Relaxed structures from a DFT study of Mn on Mo's site at the 1/2⟨111⟩ screw dislocation in Mo (Im-3m)

They can include metastable forms and reference structures, such as a clean host or a free molecule. Learned potentials proposed many of the starting structures, and made any amorphous part.

The defect in the dipole's cell (MnMo692, net moment 1.8 μB), relaxed in PBEsol with the first 510 atoms held:
693
Lattice="26.8772 -24.396 1.3538 26.8772 24.396 -1.3538 0 0 8.1315" pbc="T T T"
Mo 27.551 21.079 -1.038
Mo 37.763 12.198 -0.619
Mo 18.612 9.994 -0.378
Mo 33.944 9.976 -0.445
Mo 33.944 14.419 -0.445
Mo 18.619 5.584 -0.28
Mo 22.465 7.778 -0.258
Mo 30.125 7.75 -0.296
Mo 26.304 9.98 -0.275
Mo 22.466 12.197 -0.3
Mo 30.128 12.197 -0.337
Mo 26.304 14.414 -0.275
Mo 22.464 16.616 -0.258
Mo 30.125 16.645 -0.294
Mo 30.104 3.303 -0.164
Mo 26.291 5.543 -0.197
Mo 26.291 18.851 -0.195
Mo 30.104 21.093 -0.162
Mo 18.591 1.157 -0.052
Mo 9.552 3.385 -0.087
Mo 22.445 3.35 -0.132
Mo 26.25 1.105 -0.048
Mo 26.25 23.29 -0.046
Mo 9.573 7.785 0.066
Mo 18.54 -3.298 0.217
Mo 14.756 -1.093 0.219
Mo 40.31 7.77 0.152
Mo 13.46 5.582 0.335
Mo 13.452 9.99 0.295
Mo 36.489 9.981 0.348
Mo 36.489 14.414 0.348
Mo 4.481 -1.073 0.375
Mo 50.574 -1.123 0.409
Mo 14.707 -5.544 0.492
Mo 8.275 1.167 0.533
Mo 17.328 7.789 0.514
Mo 32.672 7.75 0.537
Mo 32.672 12.197 0.495
Mo 32.671 16.646 0.538
Mo 4.43 3.369 0.609
Mo 21.183 9.991 0.593
Mo 28.854 9.975 0.601
Mo 25.027 12.197 0.622
Mo 21.183 14.403 0.593
Mo 28.854 14.42 0.602
Mo 10.887 -7.77 0.749
Mo 13.476 1.164 0.683
Mo 17.332 3.379 0.684
Mo 28.844 5.531 0.683
Mo 46.68 5.524 0.719
Mo 21.181 5.573 0.682
Mo 25.023 7.767 0.661
Mo 25.022 16.627 0.661
Mo 28.843 18.864 0.685
Mo 10.882 -3.336 0.824
Mo 28.804 1.088 0.845
Mo 24.998 3.333 0.777
Mo 8.274 5.585 0.841
Mo 24.997 21.062 0.779
Mo 24.946 -1.106 0.948
Mo 21.143 1.14 0.86
Mo 42.856 7.758 0.922
Mo 7.066 -5.528 0.996
Mo 17.288 -1.068 1.019
Mo 24.905 -18.852 1.096
Mo 24.905 -5.544 1.097
Mo 21.092 -3.304 1.065
Mo 12.16 3.405 1.129
Mo 12.16 7.783 1.13
Mo 39.037 9.986 1.128
Mo 32.578 -18.811 1.182
Mo 21.071 -16.646 1.194
Mo 28.732 -16.617 1.158
Mo 24.893 -14.415 1.175
Mo 21.069 -12.198 1.237
Mo 28.731 -12.198 1.2
Mo 24.893 -9.98 1.175
Mo 21.071 -7.75 1.196
Mo 28.732 -7.779 1.159
Mo 7.031 -1.067 1.238
Mo 17.253 -14.42 1.345
Mo 32.585 -14.402 1.279
Mo 17.252 -9.977 1.346
Mo 17.254 -5.528 1.26
Mo 35.217 7.758 1.334
Mo 16.033 9.992 1.327
Mo 35.216 12.198 1.302
Mo 35.217 16.638 1.335
Mo 13.438 -3.337 1.432
Mo 3.176 1.141 1.397
Mo 49.269 1.088 1.41
Mo 16.046 5.584 1.418
Mo 31.4 9.973 1.448
Mo 31.4 14.422 1.449
Mo 13.434 -12.198 1.52
Mo 13.433 -7.771 1.506
Mo 31.394 5.524 1.536
Mo 19.9 7.787 1.502
Mo 23.747 9.985 1.53
Mo 19.897 12.197 1.456
Mo 27.58 12.197 1.513
Mo 23.747 14.409 1.53
Mo 31.394 18.871 1.538
Mo 10.846 1.166 1.581
Mo 6.988 3.379 1.576
Mo 19.891 3.368 1.649
Mo 23.737 5.558 1.61
Mo 27.576 7.757 1.552
Mo 27.576 16.637 1.553
Mo 23.736 18.836 1.611
Mo 16.045 1.166 1.726
Mo 27.551 3.316 1.671
Mo 27.551 21.079 1.672
Mo 27.5 -23.273 1.845
Mo 9.613 -5.544 1.763
Mo 27.5 -1.123 1.845
Mo 23.697 1.122 1.766
Mo 23.645 -21.079 1.938
Mo 23.645 -3.317 1.94
Mo 19.838 -1.074 1.882
Mo 10.861 5.582 1.923
Mo 41.585 9.981 1.909
Mo 27.46 -18.837 2
Mo 27.46 -5.559 2.001
Mo 5.78 -3.297 2.04
Mo 9.564 -1.092 2.039
Mo 23.621 -16.638 2.058
Mo 31.297 -16.608 2.109
Mo 27.449 -14.409 2.081
Mo 23.616 -12.198 2.098
Mo 27.449 -9.986 2.081
Mo 23.62 -7.758 2.059
Mo 19.802 -5.525 2.075
Mo 15.989 -3.308 2.129
Mo 37.763 7.77 2.105
Mo 37.763 12.198 2.091
Mo 19.796 -14.423 2.162
Mo 31.3 -12.198 2.155
Mo 19.796 -9.974 2.163
Mo 1.927 -1.089 2.201
Mo 14.747 7.785 2.193
Mo 35.164 -14.403 2.285
Mo 15.981 -12.198 2.309
Mo 15.98 -7.759 2.277
Mo 51.823 1.105 2.303
Mo 5.729 1.157 2.31
Mo 14.768 3.384 2.347
Mo 18.612 9.994 2.332
Mo 33.944 9.976 2.265
Mo 33.944 14.419 2.266
Mo 47.969 3.303 2.419
Mo 18.619 5.584 2.431
Mo 30.125 7.75 2.415
Mo 26.304 9.98 2.436
Mo 22.466 12.197 2.411
Mo 30.128 12.197 2.373
Mo 26.304 14.414 2.436
Mo 30.125 16.645 2.417
Mo 12.16 -9.986 2.483
Mo 12.16 -5.555 2.483
Mo 12.159 -1.109 2.486
Mo 30.104 3.303 2.546
Mo 26.291 5.543 2.514
Mo 22.465 7.778 2.452
Mo 22.464 16.616 2.452
Mo 26.291 18.851 2.515
Mo 30.104 21.093 2.549
Mo 9.552 3.385 2.624
Mo 22.445 3.35 2.579
Mo 26.25 1.105 2.663
Mo 18.591 1.157 2.659
Mo 26.25 23.29 2.665
Mo 26.199 -21.062 2.832
Mo 8.331 -3.307 2.838
Mo 26.198 -3.333 2.834
Mo 22.392 -1.089 2.766
Mo 9.573 7.785 2.777
Mo 22.353 -18.865 2.926
Mo 30.016 -18.822 2.929
Mo 26.174 -16.628 2.949
Mo 26.174 -7.768 2.95
Mo 22.352 -5.531 2.928
Mo 18.54 -3.298 2.928
Mo 14.756 -1.093 2.93
Mo 40.31 7.77 2.862
Mo 22.342 -14.42 3.009
Mo 30.013 -14.404 3.018
Mo 26.17 -12.198 2.989
Mo 22.342 -9.975 3.01
Mo 30.013 -9.992 3.018
Mo 13.46 5.582 3.046
Mo 13.452 9.99 3.005
Mo 18.525 -16.647 3.072
Mo 33.869 -16.606 3.099
Mo 18.525 -12.198 3.116
Mo 18.525 -7.75 3.074
Mo 4.481 -1.073 3.086
Mo 50.574 -1.123 3.12
Mo 36.489 9.981 3.058
Mo 36.489 14.414 3.059
Mo 14.707 -5.544 3.203
Mo 8.275 1.167 3.243
Mo 17.328 7.789 3.224
Mo 32.672 7.75 3.247
Mo 32.672 12.197 3.205
Mo 32.671 16.646 3.249
Mo 37.745 -14.406 3.317
Mo 14.708 -9.982 3.263
Mo 4.43 3.369 3.32
Mo 21.183 9.991 3.303
Mo 28.854 9.975 3.312
Mo 25.027 12.197 3.332
Mo 21.183 14.403 3.303
Mo 28.854 14.42 3.313
Mo 13.476 1.164 3.394
Mo 17.332 3.379 3.394
Mo 28.844 5.531 3.393
Mo 46.68 5.524 3.429
Mo 21.181 5.573 3.393
Mo 25.023 7.767 3.371
Mo 25.022 16.627 3.372
Mo 28.844 18.864 3.396
Mo 10.887 -7.77 3.459
Mo 10.882 -3.336 3.535
Mo 24.998 3.333 3.488
Mo 24.997 21.062 3.489
Mo 21.143 1.14 3.571
Mo 28.804 1.088 3.556
Mo 8.274 5.585 3.552
Mo 42.856 7.758 3.633
Mo 28.753 -21.045 3.743
Mo 7.066 -5.528 3.707
Mo 17.288 -1.068 3.73
Mo 24.946 -1.106 3.658
Mo 24.905 -18.852 3.806
Mo 24.905 -5.544 3.808
Mo 21.092 -3.304 3.775
Mo 12.16 3.405 3.839
Mo 12.16 7.783 3.84
Mo 39.037 9.986 3.839
Mo 32.578 -18.811 3.893
Mo 21.071 -16.646 3.905
Mo 28.732 -16.617 3.869
Mo 24.893 -14.415 3.885
Mo 21.069 -12.198 3.948
Mo 28.731 -12.198 3.911
Mo 24.893 -9.98 3.886
Mo 21.071 -7.75 3.906
Mo 28.732 -7.779 3.869
Mo 7.031 -1.067 3.949
Mo 32.585 -14.402 3.989
Mo 17.254 -5.528 3.97
Mo 35.217 7.758 4.045
Mo 16.033 9.992 4.037
Mo 35.216 12.198 4.013
Mo 35.217 16.638 4.045
Mo 17.253 -14.42 4.055
Mo 17.253 -9.977 4.056
Mo 13.438 -3.337 4.143
Mo 3.176 1.141 4.108
Mo 49.269 1.088 4.12
Mo 16.046 5.584 4.129
Mo 13.434 -12.198 4.23
Mo 13.433 -7.771 4.217
Mo 31.394 5.524 4.246
Mo 19.9 7.787 4.213
Mo 23.747 9.985 4.24
Mo 31.4 9.973 4.158
Mo 19.897 12.197 4.166
Mo 27.58 12.197 4.223
Mo 23.747 14.409 4.24
Mo 31.4 14.422 4.159
Mo 31.394 18.871 4.248
Mo 10.846 1.166 4.292
Mo 6.988 3.379 4.286
Mo 23.737 5.558 4.321
Mo 27.576 7.757 4.262
Mo 27.576 16.637 4.264
Mo 23.736 18.836 4.321
Mo 16.045 1.166 4.437
Mo 27.551 3.316 4.381
Mo 19.891 3.368 4.359
Mo 27.551 21.079 4.383
Mo 9.613 -5.544 4.473
Mo 23.697 1.122 4.476
Mo 27.5 -23.273 4.556
Mo 23.645 -21.079 4.649
Mo 19.838 -1.074 4.593
Mo 27.5 -1.123 4.556
Mo 10.861 5.582 4.634
Mo 41.585 9.981 4.619
Mo 27.46 -18.837 4.71
Mo 27.46 -5.559 4.711
Mo 23.645 -3.317 4.651
Mo 9.564 -1.092 4.749
Mo 23.621 -16.638 4.768
Mo 31.297 -16.608 4.82
Mo 27.449 -14.409 4.792
Mo 23.616 -12.198 4.809
Mo 27.449 -9.986 4.792
Mo 23.62 -7.758 4.77
Mo 19.802 -5.525 4.785
Mo 5.78 -3.298 4.751
Mo 15.989 -3.308 4.839
Mo 37.763 7.77 4.815
Mo 37.763 12.198 4.802
Mo 19.796 -14.423 4.873
Mo 31.3 -12.198 4.865
Mo 19.796 -9.974 4.874
Mo 1.927 -1.089 4.911
Mo 14.747 7.785 4.903
Mo 35.164 -14.403 4.996
Mo 15.981 -12.198 5.019
Mo 15.98 -7.759 4.987
Mo 51.823 1.105 5.013
Mo 5.729 1.157 5.021
Mo 18.612 9.994 5.043
Mo 33.944 9.976 4.976
Mo 33.944 14.419 4.976
Mo 47.969 3.303 5.129
Mo 14.768 3.384 5.058
Mo 18.619 5.584 5.141
Mo 30.125 7.75 5.125
Mo 26.304 9.98 5.146
Mo 22.466 12.197 5.121
Mo 30.128 12.197 5.084
Mo 26.304 14.414 5.146
Mo 30.125 16.645 5.127
Mo 12.16 -9.986 5.193
Mo 12.16 -5.555 5.193
Mo 12.159 -1.109 5.196
Mo 26.291 5.543 5.224
Mo 22.465 7.778 5.163
Mo 22.464 16.616 5.163
Mo 26.291 18.851 5.226
Mo 30.104 3.303 5.257
Mo 9.552 3.385 5.334
Mo 22.445 3.35 5.289
Mo 30.104 21.093 5.259
Mo 26.25 1.105 5.373
Mo 18.591 1.157 5.369
Mo 26.25 23.29 5.375
Mo 26.199 -21.062 5.543
Mo 8.331 -3.307 5.549
Mo 26.198 -3.333 5.544
Mo 22.392 -1.089 5.476
Mo 9.573 7.785 5.487
Mo 22.353 -18.865 5.636
Mo 30.016 -18.822 5.64
Mo 22.352 -5.531 5.639
Mo 18.54 -3.298 5.638
Mo 14.756 -1.093 5.64
Mo 40.31 7.77 5.573
Mo 26.174 -16.628 5.66
Mo 22.342 -14.42 5.719
Mo 30.013 -14.404 5.729
Mo 26.17 -12.198 5.7
Mo 22.342 -9.975 5.72
Mo 30.013 -9.992 5.729
Mo 26.174 -7.768 5.661
Mo 13.452 9.99 5.716
Mo 18.525 -16.647 5.783
Mo 33.869 -16.606 5.809
Mo 18.525 -12.198 5.827
Mo 18.525 -7.75 5.785
Mo 4.481 -1.073 5.796
Mo 50.574 -1.123 5.83
Mo 13.46 5.582 5.756
Mo 36.489 9.981 5.769
Mo 36.489 14.414 5.769
Mo 14.707 -5.544 5.913
Mo 17.328 7.789 5.935
Mo 32.672 12.197 5.916
Mo 37.745 -14.406 6.027
Mo 14.708 -9.982 5.973
Mo 8.275 1.167 5.954
Mo 4.43 3.369 6.03
Mo 32.672 7.75 5.958
Mo 21.183 9.991 6.014
Mo 28.854 9.975 6.022
Mo 25.027 12.197 6.043
Mo 21.183 14.403 6.014
Mo 28.854 14.42 6.024
Mo 32.671 16.646 5.96
Mo 13.476 1.164 6.105
Mo 17.332 3.379 6.105
Mo 28.844 5.531 6.104
Mo 46.68 5.524 6.14
Mo 21.181 5.573 6.103
Mo 25.023 7.767 6.082
Mo 25.022 16.627 6.083
Mo 28.844 18.864 6.107
Mo 10.887 -7.77 6.17
Mo 10.882 -3.336 6.245
Mo 24.998 3.333 6.198
Mo 24.997 21.062 6.2
Mo 21.143 1.14 6.281
Mo 28.804 1.088 6.266
Mo 8.274 5.585 6.262
Mo 42.856 7.758 6.343
Mo 7.066 -5.528 6.417
Mo 17.288 -1.068 6.44
Mo 24.946 -1.106 6.369
Mo 28.753 -21.045 6.454
Mo 24.905 -18.852 6.517
Mo 24.905 -5.544 6.518
Mo 21.092 -3.304 6.486
Mo 39.037 9.986 6.549
Mo 32.578 -18.811 6.603
Mo 21.071 -16.646 6.615
Mo 28.732 -16.617 6.579
Mo 24.893 -14.415 6.596
Mo 28.731 -12.198 6.621
Mo 24.893 -9.98 6.596
Mo 21.071 -7.75 6.617
Mo 28.732 -7.779 6.58
Mo 12.16 3.405 6.55
Mo 12.16 7.783 6.551
Mo 32.585 -14.402 6.7
Mo 21.069 -12.198 6.658
Mo 17.254 -5.528 6.681
Mo 7.031 -1.067 6.659
Mo 16.033 9.992 6.748
Mo 35.216 12.198 6.724
Mo 17.253 -14.42 6.766
Mo 17.253 -9.977 6.767
Mo 3.176 1.141 6.819
Mo 49.269 1.088 6.83
Mo 16.046 5.584 6.839
Mo 35.217 7.758 6.756
Mo 35.217 16.638 6.756
Mo 13.434 -12.198 6.941
Mo 13.433 -7.771 6.927
Mo 13.438 -3.337 6.854
Mo 19.9 7.787 6.924
Mo 31.4 9.973 6.869
Mo 19.897 12.197 6.877
Mo 27.58 12.197 6.934
Mo 31.4 14.422 6.87
Mo 10.846 1.166 7.003
Mo 6.988 3.379 6.997
Mo 31.394 5.524 6.957
Mo 23.737 5.558 7.032
Mo 27.576 7.757 6.973
Mo 23.747 9.985 6.951
Mo 23.747 14.409 6.951
Mo 27.576 16.637 6.974
Mo 23.736 18.836 7.032
Mo 31.394 18.871 6.959
Mo 16.045 1.166 7.148
Mo 27.551 3.316 7.092
Mo 19.891 3.368 7.07
Mo 9.613 -5.544 7.184
Mo 23.697 1.122 7.187
Mo 27.5 -23.273 7.266
Mo 19.838 -1.074 7.304
Mo 27.5 -1.123 7.266
Mo 10.861 5.582 7.345
Mo 41.585 9.981 7.329
Mo 23.645 -21.079 7.359
Mo 27.46 -18.837 7.421
Mo 27.46 -5.559 7.421
Mo 23.645 -3.317 7.361
Mo 23.621 -16.638 7.479
Mo 31.297 -16.608 7.53
Mo 27.449 -14.409 7.502
Mo 23.616 -12.198 7.519
Mo 27.449 -9.986 7.502
Mo 23.62 -7.758 7.48
Mo 19.802 -5.525 7.496
Mo 5.78 -3.297 7.462
Mo 15.989 -3.308 7.55
Mo 9.564 -1.092 7.46
Mo 37.763 7.77 7.526
Mo 19.796 -14.423 7.583
Mo 31.3 -12.198 7.575
Mo 19.796 -9.974 7.584
Mo 1.927 -1.089 7.622
Mo 14.747 7.785 7.614
Mo 35.164 -14.403 7.705
Mo 15.981 -12.198 7.729
Mo 15.98 -7.759 7.698
Mo 51.823 1.105 7.724
Mo 5.729 1.157 7.732
Mo 47.969 3.303 7.84
Mo 14.768 3.384 7.769
Mo 12.16 -9.986 7.904
Mo 12.16 -5.555 7.904
Mo 12.159 -1.109 7.907
Mo 22.392 -1.089 8.187
Mo 26.199 -21.062 8.253
Mo 22.353 -18.865 8.346
Mo 22.352 -5.531 8.349
Mo 8.33 -3.307 8.26
Mo 26.198 -3.333 8.254
Mo 30.016 -18.822 8.35
Mo 26.174 -16.628 8.37
Mo 22.342 -14.42 8.429
Mo 30.013 -14.404 8.439
Mo 26.17 -12.198 8.41
Mo 22.342 -9.975 8.43
Mo 30.013 -9.992 8.439
Mo 26.174 -7.768 8.371
Mo 18.525 -16.647 8.493
Mo 33.869 -16.606 8.519
Mo 18.525 -12.198 8.537
Mo 18.525 -7.75 8.495
Mo 37.745 -14.406 8.737
Mo 14.708 -9.982 8.684
Mo 28.753 -21.045 9.164
Mo 14.741 12.198 -0.549
Mo 18.611 14.403 -0.377
Mo 44.13 5.526 -0.094
Mo 37.783 -1.23 0.146
Mo 40.312 3.331 0.079
Mo 33.88 -3.38 0.202
Mo 46.76 -3.369 0.299
Mo 42.905 -1.168 0.389
Mo 36.49 5.543 0.406
Mo 46.711 1.071 0.53
Mo 17.321 12.198 0.468
Mo 37.745 -9.989 0.604
Mo 37.747 -5.59 0.56
Mo 36.454 1.075 0.665
Mo 32.659 3.296 0.679
Mo 21.178 18.823 0.686
Mo 41.622 -7.784 0.838
Mo 42.864 3.305 0.777
Mo 32.616 -1.159 0.939
Mo 41.625 -3.38 1.005
Mo 28.755 -3.35 1.029
Mo 45.489 -5.583 1.079
Mo 39.024 1.099 1.126
Mo 39.036 5.554 1.127
Mo 32.585 -5.583 1.172
Mo 36.481 -3.394 1.226
Mo 49.319 -3.35 1.225
Mo 32.585 -9.993 1.277
Mo 45.461 -1.159 1.311
Mo 16.033 14.405 1.328
Mo 36.455 -12.197 1.45
Mo 36.452 -7.784 1.418
Mo 35.211 3.302 1.474
Mo 19.898 16.609 1.504
Mo 40.329 -9.989 1.65
Mo 41.628 1.097 1.586
Mo 45.416 3.296 1.575
Mo 40.328 -5.571 1.682
Mo 31.362 1.071 1.723
Mo 41.583 5.542 1.85
Mo 44.201 -7.787 1.87
Mo 35.175 -1.172 1.857
Mo 31.314 -3.368 1.953
Mo 31.299 -7.786 2.106
Mo 44.202 -3.377 2.052
Mo 40.377 -1.125 2.123
Mo 35.161 -5.579 2.182
Mo 48.017 -1.142 2.219
Mo 37.759 3.334 2.173
Mo 14.741 12.199 2.161
Mo 35.165 -9.99 2.282
Mo 33.943 5.526 2.35
Mo 18.611 14.402 2.333
Mo 39.041 -3.382 2.437
Mo 44.162 1.067 2.384
Mo 39.037 -12.197 2.482
Mo 39.038 -7.78 2.482
Mo 33.915 1.063 2.579
Mo 44.131 5.527 2.617
Mo 30.058 -1.141 2.745
Mo 42.914 -5.579 2.778
Mo 40.313 3.336 2.79
Mo 30.02 -5.573 2.924
Mo 33.883 -3.378 2.906
Mo 37.726 -1.155 2.854
Mo 46.76 -3.368 3.011
Mo 33.876 -12.197 3.143
Mo 33.871 -7.787 3.093
Mo 42.921 -1.165 3.104
Mo 36.49 5.543 3.115
Mo 46.713 1.071 3.241
Mo 17.321 12.198 3.178
Mo 37.745 -9.988 3.315
Mo 37.748 -5.567 3.27
Mo 36.447 1.092 3.375
Mo 32.659 3.295 3.389
Mo 21.177 18.822 3.396
Mo 41.619 -7.778 3.547
Mo 42.864 3.307 3.491
Mo 32.614 -1.159 3.649
Mo 41.63 -3.38 3.718
Mo 28.755 -3.35 3.739
Mo 45.489 -5.582 3.791
Mo 39.037 1.119 3.837
Mo 39.036 5.553 3.839
Mo 32.584 -5.581 3.882
Mo 49.318 -3.351 3.935
Mo 32.585 -9.993 3.987
Mo 36.444 -3.38 3.954
Mo 45.46 -1.159 4.025
Mo 16.032 14.406 4.038
Mo 36.455 -7.777 4.126
Mo 36.456 -12.197 4.16
Mo 35.209 3.307 4.185
Mo 19.898 16.609 4.215
Mo 41.627 1.091 4.3
Mo 45.415 3.295 4.286
Mo 40.328 -9.988 4.359
Mo 40.325 -5.567 4.402
Mo 31.361 1.072 4.433
Mo 44.202 -7.787 4.58
Mo 35.153 -1.164 4.57
Mo 41.584 5.543 4.562
Mo 31.313 -3.367 4.663
Mo 31.298 -7.786 4.817
Mo 44.19 -3.379 4.768
Mo 40.347 -1.156 4.818
Mo 35.159 -5.578 4.894
Mo 48.016 -1.142 4.93
Mo 37.761 3.337 4.886
Mo 14.742 12.198 4.871
Mo 35.164 -9.991 4.992
Mo 18.611 14.402 5.044
Mo 44.159 1.063 5.096
Mo 33.943 5.527 5.06
Mo 39.037 -12.197 5.193
Mo 39.036 -7.78 5.191
Mo 39.033 -3.383 5.234
Mo 33.912 1.067 5.29
Mo 44.131 5.526 5.327
Mo 42.912 -5.58 5.49
Mo 30.057 -1.141 5.456
Mo 37.696 -1.124 5.55
Mo 40.315 3.334 5.503
Mo 30.019 -5.572 5.635
Mo 33.871 -3.377 5.621
Mo 46.759 -3.369 5.721
Mo 33.872 -7.787 5.803
Mo 42.899 -1.173 5.816
Mo 36.49 5.543 5.827
Mo 33.876 -12.197 5.853
Mo 17.321 12.198 5.889
Mo 37.745 -9.989 6.024
Mo 37.745 -5.571 5.99
Mo 46.712 1.071 5.952
Mo 36.446 1.098 6.089
Mo 32.658 3.297 6.1
Mo 21.177 18.822 6.107
Mo 42.862 3.301 6.202
Mo 41.622 -7.785 6.256
Mo 41.592 -3.395 6.445
Mo 32.613 -1.158 6.363
Mo 45.488 -5.584 6.501
Mo 28.754 -3.35 6.45
Mo 39.05 1.099 6.547
Mo 32.584 -5.583 6.594
Mo 49.318 -3.351 6.646
Mo 39.037 5.554 6.55
Mo 32.586 -9.993 6.698
Mo 36.448 -3.38 6.666
Mo 45.458 -1.16 6.735
Mo 16.033 14.405 6.749
Mo 36.452 -7.783 6.835
Mo 36.456 -12.197 6.87
Mo 35.209 3.306 6.899
Mo 19.897 16.609 6.925
Mo 41.619 1.074 7.01
Mo 45.415 3.295 6.996
Mo 40.329 -9.99 7.069
Mo 40.326 -5.59 7.113
Mo 31.363 1.072 7.145
Mo 44.201 -7.788 7.29
Mo 35.17 -1.167 7.285
Mo 41.583 5.543 7.271
Mo 31.313 -3.368 7.375
Mo 31.299 -7.786 7.527
Mo 44.193 -3.381 7.472
Mo 40.289 -1.233 7.526
Mo 35.159 -5.584 7.605
Mo 48.016 -1.142 7.64
Mo 37.762 3.331 7.596
Mo 35.164 -9.991 7.703
Mo 44.156 1.064 7.804
Mo 33.944 5.525 7.771
Mo 39.037 -12.198 7.903
Mo 39.037 -7.785 7.902
Mn 39.036 -3.532 7.901
Mo 33.917 1.064 8.002
Mo 42.914 -5.585 8.199
Mo 30.058 -1.141 8.167
Mo 30.019 -5.573 8.345
Mo 33.873 -7.787 8.514
Mo 33.876 -12.197 8.564
